Relaxed structures from a DFT study of interstitial H near the interface of Si4O5N2 on Si(001)

They can include metastable forms and reference structures, such as a clean host or a free molecule. Learned potentials proposed many of the starting structures, and made any amorphous part.

A periodic cell (H7N22O54Si154, net moment 1 μB), relaxed in r2SCAN:
237
Lattice="11.5491 0 0 0 11.5491 0 -0.5436 -0.5228 28.8671" pbc="T T T"
H 10.728 9.836 0.078
O 10.869 7.336 0.151
O 3.343 11.362 0.275
Si 2.166 3.568 0.62
Si 9.284 3.814 0.587
O 5.106 6.031 0.59
Si 4.537 7.546 0.64
Si 4.969 11.265 0.631
Si 5.181 3.286 0.828
Si 1.791 11.412 0.892
O 10.086 0.499 1.015
Si 9.428 7.369 1.023
Si 2.223 7.612 0.98
Si 9.572 1.813 1.883
O 5.485 8.067 1.858
Si 5.434 5.243 2.035
Si 1.758 5.54 1.997
Si 5.468 1.463 2.144
Si 1.772 1.812 2.17
Si 9.329 9.332 2.246
Si 9.362 5.452 2.268
Si 1.692 9.503 2.256
Si 5.447 9.655 2.315
Si 7.555 1.696 3.286
Si 7.351 5.589 3.429
Si 11.39 5.568 3.442
Si 11.348 1.894 3.459
Si 3.603 5.558 3.497
Si 11.277 9.468 3.52
Si 3.633 1.709 3.59
Si 7.439 9.57 3.559
Si 3.546 9.582 3.685
Si 7.462 3.632 4.749
Si 3.617 7.525 4.85
Si 7.4 7.54 4.801
Si 11.326 7.509 4.825
Si 11.312 11.458 4.794
Si 7.519 -0.072 4.868
Si 3.65 3.671 4.894
Si 11.371 3.73 4.897
Si 3.577 11.444 5.032
Si 9.433 -0.11 6.213
Si 5.591 3.655 6.213
Si 9.384 3.699 6.173
Si 1.692 7.524 6.21
Si 5.531 7.525 6.224
Si 9.368 7.528 6.151
Si 5.583 11.418 6.236
Si 1.73 3.685 6.265
Si 1.621 11.433 6.262
Si 1.672 9.473 7.547
Si 9.408 9.473 7.525
Si 1.687 1.775 7.628
Si 5.571 1.759 7.605
Si 9.419 1.793 7.584
Si 1.716 5.624 7.606
Si 5.573 5.597 7.575
Si 9.387 5.625 7.555
Si 5.563 9.47 7.565
Si 3.638 1.749 8.944
Si 7.494 1.757 8.947
Si 7.487 5.627 8.947
Si 11.32 5.624 8.944
Si 3.606 9.492 8.892
Si 7.495 9.486 8.915
Si 11.323 9.481 8.917
Si 11.329 1.778 8.974
Si 3.652 5.616 8.958
Si 3.629 -0.172 10.302
Si 7.492 -0.162 10.326
Si 11.346 -0.164 10.325
Si 3.645 3.665 10.293
Si 7.487 3.68 10.281
Si 11.345 3.691 10.313
Si 3.631 7.592 10.273
Si 7.499 7.577 10.284
Si 11.348 7.583 10.285
Si 9.404 3.642 11.628
Si 5.571 3.683 11.644
Si 9.433 7.601 11.635
Si 5.558 7.66 11.621
Si 1.736 -0.173 11.703
Si 5.54 -0.161 11.675
Si 9.427 -0.157 11.691
Si 1.737 3.651 11.663
Si 1.72 7.555 11.67
Si 9.458 5.612 12.854
Si 5.518 5.696 12.859
Si 5.545 1.757 13.031
Si 1.734 5.585 12.98
Si 1.724 1.749 13.082
Si 9.422 1.757 13.067
Si 1.787 9.459 13.09
Si 5.598 9.522 13.122
Si 9.427 9.49 13.081
Si 7.496 5.777 14.056
Si -0.234 5.435 14.264
Si 3.678 5.674 14.321
Si 7.463 1.725 14.396
Si -0.169 9.413 14.401
Si -0.204 1.704 14.458
Si 3.659 1.809 14.452
Si 3.699 9.458 14.54
Si 7.539 9.625 14.524
Si 7.319 3.86 15.3
Si -0.135 7.363 15.538
Si 7.516 7.552 15.605
Si -0.186 -0.251 15.815
Si 3.734 -0.103 15.832
Si 3.605 3.808 15.757
Si -0.271 3.611 15.852
Si 3.724 7.473 15.886
Si 7.617 -0.017 16.066
Si 9.063 3.865 16.759
Si 5.616 4.446 16.815
Si 9.479 7.094 16.786
Si 1.676 6.883 16.942
Si 1.746 0.165 17.037
H 1.718 1.663 17.046
Si 5.771 6.8 16.965
Si 1.703 4.372 17.078
Si 5.583 -0.048 17.328
N 9.28 5.437 17.418
Si 9.684 -0.051 17.474
O 8.306 2.761 17.79
O 1.371 7.856 18.24
O 5.369 10.103 18.228
N 5.66 1.337 18.446
O 6.038 3.95 18.361
N 9.781 7.641 18.427
O 10.268 1.113 18.509
O 6.277 6.979 18.523
O 9.467 10.239 18.478
Si 6.905 2.599 18.618
O 2.008 3.703 18.556
Si 9.71 6.01 18.95
Si 1.86 -0.059 19.374
O 11.147 5.441 19.445
Si 9.393 8.941 19.439
N 3.575 -0.109 19.639
O 3.42 8.663 19.584
Si 4.438 9.931 19.574
Si 1.809 8.374 19.703
Si 4.56 1.312 19.817
Si 7.14 7.06 19.897
Si 10.887 1.333 20.011
N 1.067 1.486 19.95
Si 1.949 3.031 20.037
N 7.806 8.66 20.032
O 7.412 2.324 20.12
N 8.492 5.925 20.125
N 1.193 9.992 20.075
N 3.508 2.52 20.593
O 1.359 7.094 20.684
O 7.575 -0.305 20.812
O 10.154 2.54 20.816
Si 0.457 5.686 20.808
O 10.374 9.048 20.784
O 5.424 9.699 20.835
O 10.617 0.021 20.912
O 1.344 4.288 20.971
H 6.155 6.824 20.953
Si 7.03 9.744 21.087
Si 7.081 1.185 21.249
Si -0.095 10.218 21.199
N 5.397 1.153 21.368
Si 9.02 5.647 21.728
N 10.758 5.824 22.016
H 2.918 0.535 22.118
Si 3.912 1.611 22.1
Si 9.3 2.698 22.209
O 8.616 4.159 22.215
O 8.073 1.649 22.441
O 8.128 6.709 22.567
O 7.344 9.286 22.624
O 0.554 10.417 22.687
Si 7.266 7.831 23.338
O 10.323 2.523 23.445
O 5.678 7.443 23.385
O 4.01 2.033 23.674
Si 10.991 6.105 23.699
H 1.246 4.615 23.776
O 10.915 7.7 23.995
Si 1.051 10.923 24.178
H 7.068 4.386 24.323
N 0.875 5.392 24.307
O 2.583 -0.089 24.397
O 3.269 8.122 24.352
O 9.663 5.538 24.462
O 0.144 0.63 24.644
Si 4.748 7.543 24.705
Si 10.517 1.723 24.834
Si 3.654 1.021 24.942
N 7.873 7.75 24.941
N 0.901 9.505 25.131
O 9.793 9.882 25.107
O 9.159 0.928 25.223
N 7.107 4.956 25.157
Si 10.929 8.739 25.235
Si 8.394 6.076 25.32
O 4.611 6.056 25.385
O 5.005 0.273 25.453
Si 2.22 8.517 25.546
N 5.438 8.655 25.835
O 10.877 2.803 25.974
Si 1.347 5.542 25.962
Si 9.056 11.049 25.981
O 3.068 1.933 26.146
Si 7.128 8.836 26.079
N 7.413 10.56 26.125
Si 5.732 5.145 26.161
O 1.788 7.084 26.179
O 2.48 4.469 26.399
O 10.811 7.935 26.641
Si 6.027 -0.073 26.696
O 2.991 9.377 26.668
N 5.101 3.672 26.793
Si 3.407 3.283 27.017
N -0.01 5.273 27.004
N 8.86 6.12 26.95
Si 4.495 9.119 27.183
O 9.96 -0.323 27.331
O 6.55 1.32 27.339
Si -0.432 3.63 27.337
O 6.28 6.023 27.421
Si 10.439 6.538 27.41
O 7.487 8.351 27.591
Si 6.085 2.77 27.94
N 5.158 10.544 27.9
Si 7.619 6.755 27.961
O 0.728 2.84 28.134
O 4.401 7.898 28.224
O 9.905 3.603 28.379
O 7.429 3.486 28.489
H 1.181 7.277 28.474
N 3.178 2.986 28.729
Si 10.505 10.748 28.794

A periodic cell (H7N22O54Si154, charge -1), relaxed in r2SCAN:
237
Lattice="11.5491 0 0 0 11.5491 0 -0.5436 -0.5228 28.8671" pbc="T T T"
O 10.871 7.414 0.191
O 3.421 11.272 0.357
Si 2.167 3.55 0.617
Si 9.304 3.787 0.595
O 5.112 6.013 0.585
Si 4.551 7.533 0.655
Si 5.053 11.224 0.68
Si 5.182 3.273 0.83
Si 2.245 7.582 1.014
Si 1.919 11.381 1.029
Si 9.429 7.515 1.089
Si 9.62 1.613 1.681
O 5.537 8.032 1.85
Si 5.45 5.227 2.034
Si 1.764 5.506 2.009
Si 5.523 1.452 2.145
Si 9.342 9.608 2.149
Si 1.856 1.81 2.213
Si 9.365 5.5 2.212
Si 1.698 9.444 2.314
Si 5.539 9.605 2.361
Si 7.644 1.617 3.224
Si 11.348 1.763 3.359
Si 7.381 5.545 3.423
Si 11.377 5.521 3.427
Si 3.62 5.526 3.498
Si 11.234 9.388 3.514
Si 3.709 1.693 3.621
Si 7.538 9.473 3.587
Si 3.594 9.534 3.689
Si 7.505 3.565 4.703
Si 11.362 3.628 4.812
Si 7.418 7.475 4.825
Si 11.351 7.452 4.826
Si 7.554 11.416 4.843
Si 11.349 11.379 4.774
Si 3.692 3.65 4.91
Si 3.646 7.485 4.863
Si 3.618 11.402 5.032
Si 9.412 3.649 6.147
Si 1.725 3.628 6.215
Si 5.643 3.617 6.202
Si 1.711 7.473 6.207
Si 5.557 7.47 6.238
Si 9.395 7.472 6.154
Si 1.649 11.39 6.247
Si 5.627 11.386 6.227
Si 9.465 11.401 6.193
Si 9.417 5.572 7.546
Si 1.699 9.431 7.535
Si 9.434 9.435 7.511
Si 1.711 1.736 7.607
Si 5.6 1.725 7.597
Si 9.445 1.751 7.569
Si 5.603 5.548 7.582
Si 1.733 5.565 7.583
Si 5.593 9.434 7.556
Si 3.66 1.719 8.928
Si 7.523 1.725 8.938
Si 3.669 5.56 8.944
Si 7.519 5.589 8.944
Si 11.346 5.583 8.934
Si 11.348 9.45 8.904
Si 3.633 9.457 8.879
Si 7.525 9.454 8.906
Si 11.355 1.746 8.959
Si 3.664 3.625 10.292
Si 7.512 3.647 10.278
Si -0.179 3.656 10.306
Si 7.526 7.546 10.275
Si -0.176 7.551 10.271
Si 3.652 7.551 10.252
Si 3.65 11.347 10.289
Si -0.179 11.355 10.312
Si 7.516 11.357 10.317
Si 9.429 3.616 11.623
Si 5.593 3.656 11.638
Si 5.578 7.63 11.605
Si 9.46 7.578 11.626
Si 1.757 -0.195 11.693
Si 5.56 -0.183 11.664
Si 9.451 -0.18 11.681
Si 1.757 3.623 11.66
Si 1.745 7.529 11.655
Si 9.482 5.59 12.846
Si 5.537 5.673 12.851
Si 5.564 1.735 13.025
Si 1.754 5.564 12.971
Si 1.742 1.726 13.078
Si 9.443 1.735 13.062
Si 1.808 9.436 13.078
Si 5.616 9.499 13.107
Si 9.449 9.47 13.071
Si 7.517 5.763 14.044
Si -0.212 5.423 14.26
Si 3.696 5.66 14.315
Si 7.482 1.714 14.389
Si 3.677 1.796 14.447
Si -0.147 9.398 14.392
Si -0.185 1.69 14.456
Si 3.718 9.445 14.53
Si 7.558 9.611 14.512
Si 7.341 3.852 15.294
Si -0.118 7.353 15.535
Si 7.535 7.539 15.592
Si -0.166 -0.266 15.807
Si 3.75 -0.116 15.827
Si -0.253 3.602 15.849
Si 3.62 3.798 15.755
Si 3.74 7.464 15.879
Si 7.631 -0.025 16.057
Si 9.083 3.865 16.756
Si 5.632 4.443 16.802
Si 9.495 7.09 16.782
Si 1.692 6.884 16.943
Si 1.761 0.16 17.033
H 1.736 1.659 17.036
Si 5.788 6.797 16.955
Si 1.717 4.373 17.076
Si 5.597 -0.046 17.322
N 9.299 5.435 17.426
Si 9.699 -0.051 17.457
O 8.32 2.758 17.781
O 1.387 7.859 18.243
O 5.38 10.11 18.23
N 5.67 1.344 18.438
O 6.054 3.956 18.351
N 9.786 7.651 18.42
O 10.291 1.118 18.483
O 6.293 6.983 18.514
O 9.474 10.25 18.472
Si 6.917 2.603 18.605
O 2.014 3.72 18.563
Si 9.717 6.022 18.957
Si 1.87 -0.046 19.372
Si 9.396 8.952 19.432
O 11.15 5.463 19.47
N 3.585 -0.093 19.636
O 3.428 8.679 19.586
Si 4.447 9.947 19.574
Si 1.817 8.388 19.705
Si 4.571 1.328 19.812
N 1.077 1.5 19.945
Si 7.146 7.077 19.894
Si 10.897 1.348 19.989
Si 1.954 3.05 20.043
N 7.808 8.679 20.024
O 7.424 2.337 20.107
N 8.5 5.952 20.131
N 1.2 10.007 20.076
N 3.515 2.535 20.589
O 1.371 7.114 20.693
O 7.585 -0.288 20.811
O 10.163 2.564 20.777
Si 0.46 5.712 20.833
O 10.377 9.065 20.775
O 5.431 9.719 20.836
O 10.618 0.039 20.891
H 6.151 6.846 20.942
O 1.345 4.306 20.98
Si 7.037 9.762 21.086
Si 7.099 1.206 21.242
Si -0.096 10.237 21.194
N 5.413 1.178 21.361
Si 9.029 5.686 21.739
N 10.764 5.888 22.041
H 2.946 0.535 22.105
Si 3.924 1.626 22.095
Si 9.326 2.732 22.182
O 8.635 4.188 22.196
O 8.102 1.681 22.419
O 8.114 6.736 22.563
O 7.347 9.306 22.622
O 0.535 10.44 22.686
Si 7.259 7.854 23.348
O 10.376 2.579 23.397
O 5.671 7.47 23.393
O 4.004 2.061 23.662
Si 10.973 6.186 23.735
H 1.198 4.679 23.805
O 10.847 7.779 24.052
Si 1.027 10.951 24.181
N 0.864 5.476 24.332
O 2.551 -0.04 24.373
H 7.079 4.427 24.36
O 3.258 8.14 24.358
O 9.646 5.581 24.47
O 0.116 0.656 24.64
Si 4.738 7.562 24.717
Si 10.501 1.768 24.794
Si 3.618 1.062 24.935
N 7.874 7.794 24.943
O 9.106 0.977 25.037
N 0.897 9.537 25.136
N 7.113 5 25.191
Si 10.918 8.8 25.32
O 9.81 9.976 25.319
O 4.612 6.077 25.396
Si 8.396 6.123 25.357
O 4.94 0.286 25.457
Si 2.216 8.552 25.558
N 5.424 8.666 25.845
Si 8.944 -0.345 25.966
O 10.847 2.83 25.956
Si 1.338 5.589 25.995
O 3.044 1.995 26.121
Si 7.113 8.88 26.071
N 7.342 10.609 26.053
Si 5.738 5.187 26.196
O 1.797 7.125 26.21
O 2.476 4.514 26.417
Si 5.974 -0.054 26.688
O 10.852 7.96 26.696
O 2.995 9.419 26.666
N 5.1 3.71 26.808
Si 3.404 3.321 27.024
N -0.019 5.298 27.026
N 8.865 6.184 26.981
Si 4.487 9.129 27.199
O 6.511 1.341 27.306
Si -0.44 3.644 27.335
O 9.574 0.171 27.372
O 6.292 6.074 27.443
Si 10.444 6.575 27.465
O 7.479 8.414 27.581
Si 6.081 2.785 27.947
N 5.17 10.545 27.91
Si 7.626 6.825 28.004
O 0.724 2.85 28.126
O 4.373 7.909 28.237
O 9.897 3.627 28.365
O 7.437 3.463 28.498
H 1.207 7.245 28.506
N 3.179 2.977 28.724
O 0.131 -0.49 28.831
Si 10.03 -0.44 28.822
H 9.608 9.705 28.754

A periodic cell (H7N22O54Si154, charge +1), relaxed in HSE06:
237
Lattice="11.5491 0 0 0 11.5491 0 -0.5436 -0.5228 28.8671" pbc="T T T"
O 10.913 7.287 0.148
O 0.437 11.346 0.305
O 3.405 11.25 0.486
Si 10.341 11.422 0.505
Si 2.221 3.577 0.631
Si 9.327 3.839 0.557
Si 5.05 11.497 0.584
Si 5.243 3.571 0.795
Si 4.342 7.846 0.897
H 6.814 8.837 0.906
Si 9.475 7.445 0.998
Si 2.075 7.498 1.005
O 5.441 6.696 1.119
Si 1.878 11.33 1.148
Si 9.6 1.789 1.809
Si 6.155 9.786 1.828
Si 9.595 9.567 1.978
Si 5.524 1.705 2.074
Si 1.77 5.453 2.074
Si 1.876 1.825 2.206
Si 5.536 5.42 2.17
Si 9.384 5.506 2.225
O 4.711 8.892 2.272
Si 1.671 9.357 2.337
Si 7.623 1.715 3.253
Si 11.393 1.84 3.401
Si 3.635 5.458 3.549
Si 11.385 5.512 3.46
Si 7.464 5.558 3.519
Si 7.738 9.611 3.492
Si 3.744 1.676 3.581
Si 3.575 9.246 3.61
Si 11.297 9.423 3.57
Si 7.638 -0.065 4.834
Si 7.547 3.589 4.786
Si 11.358 7.45 4.839
Si 7.539 7.563 4.772
Si 3.784 11.263 4.837
Si 11.408 11.43 4.781
Si 3.723 3.582 4.942
Si 11.399 3.655 4.881
Si 3.679 7.364 4.949
Si 1.793 11.329 6.135
Si 1.77 3.621 6.249
Si 5.671 3.618 6.231
Si 9.454 3.651 6.204
Si 1.717 7.47 6.235
Si 5.655 7.508 6.21
Si 9.438 7.499 6.193
Si 5.695 11.355 6.184
Si 9.533 11.431 6.207
Si 1.743 9.44 7.525
Si 9.475 9.464 7.524
Si 1.792 1.676 7.555
Si 5.638 1.697 7.577
Si 9.494 1.752 7.604
Si 1.76 5.559 7.604
Si 5.668 5.574 7.568
Si 9.444 5.584 7.571
Si 5.639 9.442 7.557
Si -0.118 1.709 8.936
Si 3.706 1.704 8.917
Si 7.551 1.705 8.937
Si 3.718 5.593 8.928
Si 11.377 5.584 8.949
Si -0.157 9.464 8.903
Si 3.671 9.462 8.873
Si 7.562 9.458 8.914
Si 7.551 5.589 8.964
Si -0.134 3.633 10.282
Si 3.704 3.633 10.257
Si 7.534 3.632 10.27
Si -0.146 7.559 10.267
Si 3.679 7.565 10.256
Si 7.551 7.55 10.282
Si 3.678 11.345 10.29
Si -0.146 11.351 10.323
Si 7.54 11.352 10.328
Si 1.795 3.627 11.637
Si 5.615 3.649 11.626
Si 9.463 3.596 11.595
Si 5.601 7.637 11.609
Si 9.487 7.584 11.622
Si 1.785 -0.199 11.697
Si 5.581 -0.19 11.667
Si 9.476 -0.184 11.682
Si 1.767 7.537 11.656
Si 9.504 5.579 12.814
Si 5.55 5.665 12.834
Si 5.575 1.731 13.019
Si 1.771 5.563 12.956
Si 1.762 1.732 13.064
Si 9.456 1.733 13.053
Si 1.817 9.437 13.086
Si 5.629 9.498 13.114
Si 9.463 9.47 13.075
Si 7.535 5.75 14.014
Si -0.202 5.421 14.238
Si 3.709 5.653 14.297
Si -0.174 1.697 14.438
Si 7.492 1.705 14.378
Si 3.686 1.794 14.438
Si -0.142 9.404 14.402
Si 3.725 9.442 14.528
Si 7.568 9.61 14.513
Si 7.338 3.845 15.271
Si -0.122 7.344 15.525
Si 7.539 7.521 15.563
Si 3.615 3.795 15.738
Si -0.18 -0.244 15.806
Si 3.738 -0.115 15.818
Si -0.264 3.607 15.827
Si 3.745 7.452 15.858
Si 7.621 -0.025 16.059
Si 9.063 3.853 16.747
Si 5.627 4.439 16.777
Si 9.483 7.064 16.767
Si 5.79 6.788 16.931
Si 1.695 6.868 16.917
Si 1.749 0.186 17.018
H 1.735 1.686 16.996
Si 1.702 4.368 17.049
Si 5.572 -0.041 17.32
N 9.276 5.418 17.419
Si 9.681 -0.038 17.471
O 8.288 2.747 17.761
O 1.398 7.834 18.218
O 5.347 10.12 18.221
O 6.034 3.949 18.322
N 5.638 1.347 18.428
N 9.743 7.634 18.401
O 9.475 10.232 18.443
O 10.232 1.117 18.53
O 1.96 3.718 18.539
O 6.287 6.986 18.485
Si 6.89 2.599 18.596
Si 9.67 6.014 18.951
Si 1.834 -0.04 19.355
Si 9.377 8.943 19.409
O 11.099 5.455 19.465
N 3.547 -0.09 19.617
O 3.409 8.68 19.581
Si 4.415 9.954 19.564
Si 1.803 8.379 19.678
Si 4.524 1.334 19.788
N 1.029 1.498 19.943
Si 7.119 7.093 19.874
Si 10.853 1.325 20.035
Si 1.899 3.053 20.018
N 7.788 8.692 20.006
N 1.177 9.997 20.036
O 7.388 2.336 20.102
N 8.457 5.955 20.133
N 3.461 2.54 20.555
O 1.336 7.114 20.67
O 10.369 9.033 20.743
O 7.539 -0.274 20.813
Si 0.42 5.72 20.81
O 5.404 9.726 20.82
O 10.6 -0.005 20.905
O 10.129 2.494 20.903
H 6.116 6.88 20.922
O 1.299 4.311 20.961
Si 7.008 9.77 21.065
Si 7.025 1.211 21.232
Si -0.106 10.198 21.166
N 5.346 1.192 21.341
Si 8.984 5.678 21.736
N 10.721 5.91 22.023
H 2.891 0.542 22.088
Si 3.854 1.647 22.058
O 8.62 4.181 22.221
Si 9.229 2.691 22.26
O 7.965 1.686 22.456
O 8.055 6.708 22.586
O 7.322 9.299 22.597
O 0.542 10.385 22.657
Si 7.208 7.863 23.328
O 5.612 7.527 23.409
O 3.896 2.112 23.624
O 10.132 2.471 23.574
H 1.271 4.834 23.689
Si 10.934 6.217 23.702
O 10.769 7.801 24.054
Si 0.989 10.921 24.144
H 7.039 4.448 24.34
N 0.837 5.523 24.287
O 2.485 -0.012 24.378
O 3.217 8.173 24.367
O 9.632 5.598 24.467
O 0.018 0.571 24.601
Si 4.686 7.588 24.729
Si 3.565 1.097 24.886
Si 10.464 1.688 24.937
N 7.795 7.803 24.941
N 0.855 9.524 25.126
N 7.088 5.022 25.168
O 4.923 0.331 25.335
Si 8.365 6.147 25.312
Si 10.886 8.786 25.337
O 4.581 6.097 25.388
O 9.766 9.935 25.454
O 9.201 0.946 25.632
Si 2.168 8.549 25.56
Si 1.331 5.59 25.932
N 5.334 8.646 25.932
O 10.994 2.792 25.982
N 7.257 10.595 26.039
O 3.068 1.988 26.149
Si 7.027 8.875 26.072
Si 5.722 5.226 26.164
O 1.801 7.111 26.217
O 2.466 4.507 26.33
Si 8.893 11.04 26.261
Si 5.916 0.004 26.584
O 10.871 7.92 26.701
O 2.9 9.42 26.697
N 5.097 3.749 26.767
N 8.843 6.184 26.944
Si 3.407 3.36 26.977
N -0.004 5.273 26.984
Si 4.391 9.21 27.24
O 6.447 1.379 27.26
Si -0.372 3.63 27.336
Si 10.44 6.52 27.403
O 6.253 6.082 27.458
O 7.463 8.417 27.572
N 5.05 10.692 27.821
Si 6.099 2.841 27.885
O 9.234 11.013 27.856
Si 7.612 6.828 27.957
O 0.773 2.853 28.166
O 7.493 3.449 28.43
O 9.958 3.613 28.367
H 1.21 7.164 28.455
O 4.254 8.17 28.481
N 3.218 3.169 28.719

A periodic cell (H7N22O54Si154, charge +1), relaxed in HSE06:
237
Lattice="11.5491 0 0 0 11.5491 0 -0.5436 -0.5228 28.8671" pbc="T T T"
O 10.924 7.269 0.15
O 0.368 11.354 0.314
O 3.257 11.37 0.285
Si 4.865 11.539 0.44
Si 10.276 11.424 0.508
Si 2.2 3.573 0.647
Si 9.304 3.834 0.555
O 5.18 6.051 0.596
Si 4.593 7.553 0.694
Si 5.194 3.314 0.805
Si 9.482 7.43 0.982
Si 2.287 7.574 1.006
Si 1.808 11.376 1.125
H 5.38 10.22 1.243
Si 9.563 1.788 1.815
Si 5.485 5.25 2.04
Si 1.807 5.522 2.032
O 5.525 7.991 1.975
Si 9.587 9.555 1.952
Si 5.471 1.493 2.146
Si 1.822 1.846 2.234
Si 9.395 5.505 2.217
Si 1.82 9.42 2.346
Si 5.592 9.462 2.647
Si 7.599 1.69 3.262
Si 11.345 1.857 3.423
Si 7.412 5.574 3.419
Si 11.412 5.551 3.429
Si 3.657 5.549 3.509
Si 11.357 9.447 3.523
Si 7.745 9.601 3.485
Si 3.671 1.711 3.635
Si 3.6 9.552 3.82
Si 7.498 3.623 4.74
Si 7.596 -0.074 4.847
Si 7.528 7.547 4.759
Si 11.366 7.484 4.818
Si 11.369 11.444 4.787
Si 3.703 3.677 4.92
Si 11.38 3.699 4.867
Si 3.686 7.474 4.914
Si 3.638 -0.09 5.086
Si 9.494 -0.11 6.213
Si 1.747 3.672 6.242
Si 5.647 3.656 6.221
Si 9.418 3.685 6.169
Si 1.725 7.514 6.217
Si 5.643 7.541 6.206
Si 9.436 7.511 6.171
Si 5.664 11.412 6.239
Si 1.658 11.434 6.275
Si 1.71 9.467 7.547
Si 9.451 9.47 7.523
Si 1.724 1.779 7.628
Si 5.631 1.758 7.604
Si 9.464 1.788 7.586
Si 1.745 5.608 7.597
Si 5.65 5.608 7.564
Si 9.428 5.605 7.559
Si 5.621 9.469 7.567
Si 3.683 1.744 8.928
Si 3.7 5.622 8.926
Si 11.358 5.614 8.945
Si 3.65 9.488 8.879
Si 7.544 9.483 8.919
Si 11.361 9.48 8.916
Si 7.543 1.751 8.951
Si 11.369 1.776 8.976
Si 7.537 5.621 8.957
Si -0.171 -0.167 10.322
Si 3.662 -0.175 10.29
Si 7.528 -0.166 10.326
Si -0.17 3.687 10.313
Si 3.689 3.668 10.267
Si 7.525 3.674 10.281
Si -0.171 7.579 10.278
Si 3.662 7.589 10.258
Si 7.534 7.575 10.285
Si 9.437 3.639 11.624
Si 1.778 3.653 11.644
Si 5.602 3.678 11.631
Si 9.465 7.604 11.631
Si 5.585 7.658 11.61
Si 1.767 -0.175 11.693
Si 5.568 -0.165 11.665
Si 9.459 -0.159 11.688
Si 1.75 7.555 11.657
Si 9.483 5.612 12.84
Si 5.538 5.69 12.841
Si 5.566 1.754 13.018
Si 1.759 5.585 12.963
Si 1.75 1.752 13.063
Si 9.444 1.757 13.058
Si 1.805 9.457 13.082
Si 5.618 9.519 13.112
Si 9.449 9.491 13.077
Si 7.515 5.775 14.032
Si -0.212 5.439 14.244
Si 3.699 5.67 14.303
Si -0.182 1.71 14.439
Si 7.482 1.721 14.381
Si 3.678 1.809 14.436
Si -0.151 9.419 14.399
Si 3.715 9.455 14.525
Si 7.556 9.624 14.515
Si 7.329 3.86 15.276
Si -0.125 7.362 15.525
Si 7.529 7.542 15.579
Si 3.612 3.808 15.738
Si -0.184 -0.233 15.804
Si 3.734 -0.103 15.813
Si -0.267 3.618 15.826
Si 3.74 7.466 15.863
Si 7.619 -0.014 16.055
Si 9.063 3.861 16.742
Si 5.623 4.446 16.787
Si 9.482 7.076 16.766
Si 5.784 6.795 16.942
Si 1.691 6.875 16.915
Si 1.746 0.189 17.014
H 1.73 1.689 17.003
Si 1.7 4.374 17.048
Si 5.574 -0.039 17.311
N 9.285 5.426 17.41
Si 9.679 -0.038 17.471
O 8.294 2.754 17.759
O 1.393 7.835 18.22
O 5.357 10.119 18.209
O 6.037 3.948 18.329
N 5.645 1.347 18.42
N 9.754 7.635 18.4
O 9.468 10.232 18.443
O 10.237 1.11 18.533
O 1.966 3.716 18.534
O 6.287 6.98 18.496
Si 6.897 2.598 18.593
Si 9.69 6.014 18.943
Si 1.843 -0.046 19.35
Si 9.382 8.94 19.409
O 11.12 5.456 19.458
N 3.557 -0.096 19.606
O 3.418 8.674 19.566
Si 4.424 9.949 19.552
Si 1.813 8.375 19.676
Si 4.534 1.329 19.778
N 1.041 1.492 19.937
Si 7.134 7.075 19.877
Si 10.867 1.316 20.032
Si 1.911 3.047 20.011
N 7.797 8.677 20.009
N 1.19 9.992 20.037
O 7.4 2.318 20.095
N 8.477 5.938 20.123
N 3.473 2.533 20.547
O 1.354 7.108 20.67
O 10.376 9.028 20.741
O 7.548 -0.292 20.821
Si 0.44 5.712 20.806
O 5.409 9.717 20.811
O 10.62 -0.01 20.912
O 10.142 2.485 20.897
H 6.138 6.853 20.928
O 1.315 4.303 20.956
Si 7.011 9.752 21.065
Si 7.036 1.197 21.227
Si -0.094 10.187 21.166
N 5.356 1.18 21.332
Si 9.009 5.654 21.724
Si 3.863 1.633 22.046
N 10.744 5.89 22.021
H 2.894 0.534 22.074
O 8.639 4.162 22.215
Si 9.246 2.672 22.256
O 7.977 1.672 22.451
O 8.084 6.687 22.566
O 7.311 9.271 22.597
O 0.55 10.347 22.661
Si 7.22 7.822 23.307
O 5.631 7.449 23.377
O 3.913 2.085 23.616
O 10.159 2.439 23.562
H 1.252 4.74 23.7
Si 10.953 6.171 23.706
O 10.805 7.75 24.086
Si 1.014 10.882 24.142
H 7.071 4.388 24.34
N 0.846 5.451 24.291
O 2.514 -0.056 24.358
O 3.232 8.114 24.354
O 9.642 5.548 24.451
O 0.049 0.538 24.6
Si 4.708 7.53 24.697
Si 3.581 1.062 24.869
Si 10.493 1.658 24.926
N 7.82 7.76 24.915
N 0.891 9.489 25.134
N 7.107 4.967 25.166
O 4.939 0.298 25.326
Si 8.381 6.103 25.301
O 4.601 6.051 25.385
Si 10.919 8.755 25.355
O 9.794 9.903 25.468
O 9.225 0.917 25.611
Si 2.191 8.486 25.555
Si 1.336 5.529 25.938
N 5.373 8.63 25.851
O 11.028 2.76 25.971
Si 7.061 8.842 26.03
N 7.276 10.564 26.008
O 3.074 1.942 26.13
Si 5.738 5.169 26.163
O 1.805 7.051 26.2
Si 8.907 11.018 26.249
O 2.466 4.453 26.37
Si 5.94 -0.036 26.561
O 10.908 7.91 26.729
O 2.942 9.306 26.721
N 5.097 3.703 26.795
N 8.873 6.176 26.927
Si 3.408 3.294 26.994
N -0.003 5.24 26.99
O 6.48 1.331 27.242
Si 4.457 9.118 27.194
Si -0.4 3.602 27.332
O 6.299 6.059 27.414
Si 10.466 6.504 27.409
O 7.464 8.404 27.548
N 5.048 10.639 27.802
Si 6.078 2.768 27.903
Si 7.638 6.816 27.928
O 9.195 11.016 27.851
O 0.709 2.841 28.217
O 9.871 3.567 28.288
O 4.483 8.023 28.375
O 7.419 3.438 28.499
H 1.239 7.287 28.513
N 3.188 2.994 28.716
